Relaxed crystal structures

LiCuP2N4 (Pc), relaxed in r2SCAN:
{"group": "Pn", "cell": {"a": 4.867, "b": 4.941, "c": 6.299, "beta": 90.13}, "sites": [["Cu", "2a", 0.99, 0.8155, 0.623], ["Li", "2a", 0.4779, 0.6795, 0.3713], ["P", "2a", -0.0153, 0.8117, 0.1219], ["P", "2a", 0.4841, 0.6878, 0.8737], ["N", "2a", 0.3174, 0.79, 0.083], ["N", "2a", 0.8194, 0.7066, 0.9114], ["N", "2a", 0.4015, 0.8697, 0.6632], ["N", "2a", 0.9004, 0.6311, 0.332]]}

LiCuP2N4 (P2221), relaxed in r2SCAN:
{"group": "P222_1", "cell": {"a": 4.473, "b": 7.53, "c": 4.469}, "sites": [["Cu", "2c", 0, 0.8747, 0.25], ["Li", "2d", 0.5, 0.6246, 0.25], ["P", "2c", 0, 0.377, 0.25], ["P", "2d", 0.5, 0.127, 0.25], ["N", "2a", 0.3338, 0, 0], ["N", "2b", 0.1694, 0.5, 0], ["N", "4e", 0.2528, 0.7465, 0.5814]]}

LiCuP2N4 (C2221), relaxed in r2SCAN:
{"group": "C222_1", "cell": {"a": 6.987, "b": 6.96, "c": 6.357}, "sites": [["Cu", "4a", 0.7133, 0, 0], ["Li", "4b", 0, 0.1965, 0.25], ["P", "4a", 0.313, 0, 0], ["P", "4b", 0, 0.8115, 0.25], ["N", "8c", 0.1815, 0.9595, 0.2079], ["N", "8c", 0.4575, 0.1823, 0.042]]}
